Relaxed surfaces of Y2PdAg (Fm-3m)

Miller indices refer to the conventional cell with roughly a = 7.2 Å. A slab's termination, or an adsorbate's site, needn't be the most stable one. Unless it was free, the lattice is the bulk crystal's, which may come from another functional.

A (110) slab (4 Ag, 4 Pd and 8 Y atoms), relaxed in RPBE:
16
Lattice="5.1158 0 0 0 7.2348 0 0 0 22.9737" pbc="T T F"
Y 2.558 1.789 7.63
Y 2.558 5.445 7.63
Ag 0 3.617 7.723
Pd 0 0 8.017
Pd 2.558 3.617 9.953
Ag 2.558 0 10.084
Y 0 1.825 10.227
Y 0 5.41 10.227
Y 2.558 1.792 12.747
Y 2.558 5.443 12.747
Ag 0 3.617 12.89
Pd 0 0 13.021
Pd 2.558 3.617 14.957
Ag 2.558 0 15.251
Y 0 1.828 15.344
Y 0 5.407 15.344

A (110) slab with H added as an adsorbate (8 Ag, 1 H, 8 Pd and 16 Y atoms), relaxed in RPBE with the first 16 atoms held:
33
Lattice="5.1158 7.2348 0 -5.1158 7.2348 0 0 0 22.9737" pbc="T T F"
Y -2.558 5.445 6.38
Y 2.558 5.445 6.38
Y -2.558 9.024 6.38
Y 2.558 9.024 6.38
Ag 0 3.617 6.473
Ag 0 10.852 6.473
Pd 0 0 6.767
Pd 0 7.235 6.767
Pd -2.558 3.617 8.703
Pd 2.558 3.617 8.703
Ag -2.558 7.235 8.834
Ag 2.558 7.235 8.834
Y 0 1.825 8.977
Y 0 5.41 8.977
Y 0 9.06 8.977
Y 0 12.644 8.977
Y -2.558 5.435 11.516
Y 2.554 5.436 11.518
Y -2.558 9.034 11.516
Y 2.554 9.033 11.518
Ag -0.001 3.592 11.666
Pd 5.112 7.235 11.733
Ag -0.001 10.878 11.666
Pd -0.006 7.235 11.751
Pd -2.559 3.622 13.733
Pd -2.559 10.847 13.733
Ag -2.46 7.235 13.97
Ag 2.46 7.235 13.977
Y -0.003 5.368 14.105
Y -0.003 9.102 14.105
Y 0.001 1.742 14.157
Y 0.001 12.728 14.157
H 5.091 7.235 15.447

A (110) slab with H added as an adsorbate (8 Ag, 1 H, 8 Pd and 16 Y atoms), relaxed in RPBE with the first 16 atoms held:
33
Lattice="5.1158 7.2348 0 -5.1158 7.2348 0 0 0 22.9737" pbc="T T F"
Y -2.558 5.445 6.38
Y 2.558 5.445 6.38
Y -2.558 9.024 6.38
Y 2.558 9.024 6.38
Ag 0 3.617 6.473
Ag 0 10.852 6.473
Pd 0 0 6.767
Pd 0 7.235 6.767
Pd -2.558 3.617 8.703
Pd 2.558 3.617 8.703
Ag -2.558 7.235 8.834
Ag 2.558 7.235 8.834
Y 0 1.825 8.977
Y 0 5.41 8.977
Y 0 9.06 8.977
Y 0 12.644 8.977
Y 2.549 5.449 11.517
Y -2.549 5.451 11.518
Y -2.567 9.021 11.517
Y 2.566 9.019 11.518
Ag 0.002 10.852 11.63
Pd 0.002 0.013 11.744
Ag -0.001 3.617 11.693
Pd 0.002 7.222 11.744
Pd -2.408 10.852 13.672
Pd 2.414 10.852 13.676
Ag -2.56 7.238 14.02
Ag 2.556 7.231 14.02
Y 0 9.032 14.08
Y 0 12.672 14.08
Y -0.007 1.913 14.227
Y -0.007 5.322 14.227
H -0.013 3.617 15.55

A (110) slab with H added as an adsorbate (8 Ag, 1 H, 8 Pd and 16 Y atoms), relaxed in RPBE with the first 16 atoms held:
33
Lattice="5.1158 7.2348 0 -5.1158 7.2348 0 0 0 22.9737" pbc="T T F"
Y -2.558 5.445 6.38
Y 2.558 5.445 6.38
Y -2.558 9.024 6.38
Y 2.558 9.024 6.38
Ag 0 3.617 6.473
Ag 0 10.852 6.473
Pd 0 0 6.767
Pd 0 7.235 6.767
Pd -2.558 3.617 8.703
Pd 2.558 3.617 8.703
Ag -2.558 7.235 8.834
Ag 2.558 7.235 8.834
Y 0 1.825 8.977
Y 0 5.41 8.977
Y 0 9.06 8.977
Y 0 12.644 8.977
Y -2.558 5.398 11.534
Y 2.558 5.481 11.485
Y -2.558 8.988 11.485
Y 2.558 9.071 11.534
Ag 0.065 3.617 11.704
Ag -0.065 10.852 11.704
Pd 0 0 11.827
Pd 0 7.235 11.827
Pd -2.558 3.617 13.768
Pd 2.558 3.617 13.818
Ag -2.558 7.107 14.002
Ag 2.558 7.362 14.002
Y 0.104 1.831 14.149
Y 0.104 5.404 14.149
Y -0.104 9.066 14.149
Y -0.104 12.639 14.149
H 2.558 3.617 15.501

A (110) slab with S added as an adsorbate (8 Ag, 8 Pd, 1 S and 16 Y atoms), relaxed in RPBE with the first 16 atoms held:
33
Lattice="5.1158 7.2348 0 -5.1158 7.2348 0 0 0 22.9737" pbc="T T F"
Y -2.558 5.445 6.38
Y 2.558 5.445 6.38
Y -2.558 9.024 6.38
Y 2.558 9.024 6.38
Ag 0 3.617 6.473
Ag 0 10.852 6.473
Pd 0 0 6.767
Pd 0 7.235 6.767
Pd -2.558 3.617 8.703
Pd 2.558 3.617 8.703
Ag -2.558 7.235 8.834
Ag 2.558 7.235 8.834
Y 0 1.825 8.977
Y 0 5.41 8.977
Y 0 9.06 8.977
Y 0 12.644 8.977
Y -2.558 5.449 11.525
Y 2.554 5.436 11.519
Y -2.558 9.021 11.525
Y 2.554 9.034 11.519
Ag -0.004 3.611 11.658
Ag -0.004 10.859 11.658
Pd -5.098 7.235 11.844
Pd -0.016 7.235 11.779
Pd 2.554 3.634 13.712
Pd 2.554 10.836 13.712
Ag 2.628 7.235 13.954
Y -0.007 1.851 14.123
Ag -2.639 7.235 14.073
Y -0.007 12.618 14.123
Y -0.02 5.453 14.222
Y -0.02 9.017 14.222
S -0.675 7.235 15.997

A (110) slab with S added as an adsorbate (8 Ag, 8 Pd, 1 S and 16 Y atoms), relaxed in RPBE with the first 16 atoms held:
33
Lattice="5.1158 7.2348 0 -5.1158 7.2348 0 0 0 22.9737" pbc="T T F"
Y -2.558 5.445 6.38
Y 2.558 5.445 6.38
Y -2.558 9.024 6.38
Y 2.558 9.024 6.38
Ag 0 3.617 6.473
Ag 0 10.852 6.473
Pd 0 0 6.767
Pd 0 7.235 6.767
Pd -2.558 3.617 8.703
Pd 2.558 3.617 8.703
Ag -2.558 7.235 8.834
Ag 2.558 7.235 8.834
Y 0 1.825 8.977
Y 0 5.41 8.977
Y 0 9.06 8.977
Y 0 12.644 8.977
Y -2.571 5.428 11.501
Y 2.546 5.445 11.51
Y -2.57 9.025 11.51
Y 2.545 9.042 11.501
Ag -0.011 3.617 11.679
Pd 0.003 7.307 11.718
Ag -0.075 10.852 11.684
Pd 0.003 14.398 11.718
Pd 2.46 10.852 13.693
Pd -2.33 10.852 13.826
Ag -2.552 7.183 13.967
Ag 2.564 7.287 13.967
Y -0.009 9.058 14.107
Y -0.009 12.647 14.107
Y 0.007 1.858 14.207
Y 0.007 5.377 14.207
S 1.15 3.617 15.77
